Relaxed structures: P-3m1 NiTe2(0001) on F-43m ZnS(111)A

4 cells of NiTe2(0001) on 4 of ZnS(111)A, with [2-1-10] along [10-1]; the film is strained by −1.3% and −1.3% in the plane and +2.1% along its normal. The learned potential PET-MAD placed the film on the substrate, for up to three pairs of terminations. DFT then relaxed up to 6 Å on each side of the interface, with the rest of the substrate held and the rest of the film rigid, and the same atoms of each slab alone.

The interface (12 Ni, 32 S, 24 Te and 32 Zn atoms), relaxed in r2SCAN+rVV10:
100
Lattice="7.595 0 0 -3.7975 6.5775 0 0 0 53.76" pbc="T T F"
Zn -0.002 6.574 7.258
S 3.798 4.388 7.991
S 1.969 1.057 8.076
S 5.622 1.058 8.068
S 0.003 4.468 8.088
Zn -0.002 2.191 8.659
Zn 3.796 2.352 8.971
Zn -2.036 5.405 8.976
Zn 2.04 5.409 8.974
S 0 2.194 11.066
S 3.797 2.2 11.269
S -1.904 5.479 11.275
S 1.905 5.481 11.272
Zn 0.001 0.033 11.986
Zn 3.798 0.003 11.992
Zn -1.873 3.274 11.984
Zn 1.873 3.276 11.984
S 0 0 14.311
S 3.798 0 14.311
S -1.899 3.289 14.311
S 1.899 3.289 14.311
Zn 1.899 1.096 15.086
Zn 5.696 1.096 15.086
Zn 0 4.385 15.086
Zn 3.797 4.385 15.086
S 1.899 1.096 17.412
S 5.696 1.096 17.412
S 0 4.385 17.412
S 3.797 4.385 17.412
Zn 0 2.192 18.187
Zn 3.797 2.192 18.187
Zn -1.899 5.481 18.187
Zn 1.899 5.481 18.187
S 0 2.192 20.512
S 3.797 2.192 20.512
S -1.899 5.481 20.512
S 1.899 5.481 20.512
Zn 0 0 21.287
Zn 3.798 0 21.287
Zn -1.899 3.289 21.287
Zn 1.899 3.289 21.287
S 0 0 23.613
S 3.798 0 23.613
S -1.899 3.289 23.613
S 1.899 3.289 23.613
Zn 1.899 1.096 24.388
Zn 5.696 1.096 24.388
Zn 0 4.385 24.388
Zn 3.797 4.385 24.388
S 1.893 1.091 26.704
S 5.705 1.091 26.704
S 0.002 4.383 26.729
S 3.799 4.391 26.704
Zn 3.799 2.191 27.42
Zn 0.002 2.179 27.527
Zn -1.907 5.485 27.526
Zn 1.911 5.485 27.527
S 0.002 2.032 29.848
S 3.799 2.19 29.773
S -2.033 5.558 29.847
S 2.037 5.558 29.848
Zn -1.794 3.346 30.13
Zn 1.798 3.346 30.131
Zn 0.002 6.457 30.13
Te 3.8 0.003 33.03
Te 1.907 3.28 33.03
Te 5.692 3.28 33.03
Te -3.795 6.573 32.992
Ni 1.9 1.086 34.338
Ni 5.71 1.085 34.339
Ni 0.007 4.377 34.328
Ni 3.804 4.384 34.338
Te 0.01 2.175 35.647
Te -1.896 5.476 35.644
Te 1.916 5.476 35.647
Te 3.808 2.183 35.691
Te -1.843 3.261 38.382
Te 1.954 3.261 38.382
Te -3.742 6.549 38.382
Te 0.055 6.549 38.382
Ni 1.954 1.068 39.711
Ni 5.752 1.068 39.711
Ni 0.055 4.357 39.711
Ni 3.853 4.357 39.711
Te 0.055 2.164 41.04
Te 3.853 2.164 41.04
Te -1.843 5.453 41.04
Te 1.954 5.453 41.04
Te -1.845 3.256 43.81
Te 1.952 3.256 43.81
Te -3.744 6.544 43.81
Te 0.053 6.544 43.81
Ni 1.954 1.061 45.119
Ni 5.751 1.061 45.119
Ni 0.055 4.35 45.119
Ni 3.853 4.35 45.119
Te 0.054 2.159 46.478
Te 3.852 2.159 46.478
Te -1.844 5.448 46.478
Te 1.953 5.448 46.478

The strained slab of P-3m1 NiTe2(0001) alone (12 Ni and 24 Te atoms), relaxed in r2SCAN+rVV10:
36
Lattice="7.595 0 0 -3.7975 6.5775 0 0 0 26.88" pbc="T T F"
Te 3.789 0.003 6.716
Te 7.587 0.003 6.716
Te 1.891 3.292 6.716
Te 5.688 3.292 6.716
Ni 1.897 1.095 8.06
Ni 5.694 1.095 8.06
Ni -0.002 4.384 8.06
Ni 3.796 4.384 8.06
Te 0.003 2.189 9.367
Te 3.8 2.189 9.367
Te -1.896 5.477 9.367
Te 1.901 5.477 9.367
Te 0.016 0 12.112
Te 3.813 0 12.112
Te -1.883 3.289 12.112
Te 1.914 3.289 12.112
Ni 1.914 1.096 13.44
Ni 5.712 1.096 13.44
Ni 0.016 4.385 13.44
Ni 3.813 4.385 13.44
Te 0.016 2.193 14.769
Te 3.813 2.193 14.769
Te -1.883 5.481 14.769
Te 1.914 5.481 14.769
Te -1.885 3.284 17.539
Te 1.913 3.284 17.539
Te -3.784 6.573 17.539
Te 0.014 6.573 17.539
Ni 1.914 1.09 18.849
Ni 5.712 1.09 18.849
Ni 0.015 4.378 18.849
Ni 3.813 4.378 18.849
Te 0.015 2.187 20.207
Te 3.812 2.187 20.207
Te -1.884 5.476 20.207
Te 1.914 5.476 20.207

The interface (12 Ni, 32 S, 24 Te and 32 Zn atoms), relaxed in r2SCAN+rVV10:
100
Lattice="7.595 0 0 -3.7975 6.5775 0 0 0 53.76" pbc="T T F"
S 1.9 1.062 7.318
S -0.032 4.409 7.32
S 3.834 4.409 7.319
Zn 3.415 2.419 8.249
Zn -1.897 5.488 8.193
Zn 0.385 2.419 8.252
Zn 1.9 5.043 8.25
S -0.017 2.185 10.516
S 3.81 2.186 10.514
S -1.898 5.483 10.538
S 1.898 5.5 10.514
Zn -1.901 3.311 11.294
Zn 1.896 3.291 11.306
Zn -3.78 6.568 11.294
Zn -0.018 6.57 11.294
S 0 0 13.623
S 3.798 0 13.623
S -1.899 3.289 13.623
S 1.899 3.289 13.623
Zn 1.899 1.096 14.398
Zn 5.696 1.096 14.398
Zn 0 4.385 14.398
Zn 3.797 4.385 14.398
S 1.899 1.096 16.724
S 5.696 1.096 16.724
S 0 4.385 16.724
S 3.797 4.385 16.724
Zn 0 2.192 17.499
Zn 3.797 2.192 17.499
Zn -1.899 5.481 17.499
Zn 1.899 5.481 17.499
S 0 2.192 19.824
S 3.797 2.192 19.824
S -1.899 5.481 19.824
S 1.899 5.481 19.824
Zn 0 0 20.599
Zn 3.798 0 20.599
Zn -1.899 3.289 20.599
Zn 1.899 3.289 20.599
S 0 0 22.925
S 3.798 0 22.925
S -1.899 3.289 22.925
S 1.899 3.289 22.925
Zn 1.899 1.096 23.7
Zn 5.696 1.096 23.7
Zn 0 4.385 23.7
Zn 3.797 4.385 23.7
S 1.94 1.121 26.017
S 5.658 1.118 26.019
S 3.797 4.338 26.018
S 0.001 4.385 26.027
Zn 0.002 2.157 26.725
Zn -1.929 5.5 26.719
Zn 1.93 5.498 26.729
Zn 3.799 2.192 26.98
S 0.007 2.092 29.031
S -1.983 5.533 29.022
S 1.987 5.528 29.036
S 3.802 2.193 29.37
Zn -1.761 3.367 29.873
Zn 1.77 3.363 29.896
Zn 0.001 6.425 29.882
Zn -3.792 6.576 30.001
S -0.011 4.388 31.285
Te -3.781 6.575 32.792
Te 3.81 0.123 33.014
Te 2.019 3.225 33.012
Te 5.603 3.226 33.017
Ni 1.929 5.499 34.249
Ni 0.006 2.165 34.252
Ni -1.917 5.498 34.255
Ni 3.799 2.196 34.538
Te 0.002 4.39 35.518
Te 1.868 1.088 35.665
Te 5.721 1.087 35.655
Te 3.793 4.423 35.661
Te -0.004 0.01 38.358
Te 3.793 0.01 38.358
Te -1.903 3.299 38.358
Te 1.895 3.299 38.358
Ni -0.004 2.202 39.687
Ni 3.793 2.202 39.687
Ni -1.903 5.491 39.687
Ni 1.895 5.491 39.687
Te 1.895 1.106 41.016
Te 5.692 1.106 41.016
Te -0.004 4.395 41.016
Te 3.794 4.395 41.016
Te 0 0.006 43.786
Te 3.797 0.006 43.786
Te -1.899 3.295 43.786
Te 1.898 3.295 43.786
Ni 0.002 2.199 45.095
Ni 3.799 2.199 45.095
Ni -1.897 5.487 45.095
Ni 1.901 5.487 45.095
Te 1.899 1.103 46.454
Te 5.696 1.103 46.454
Te 0 4.392 46.454
Te 3.798 4.392 46.454
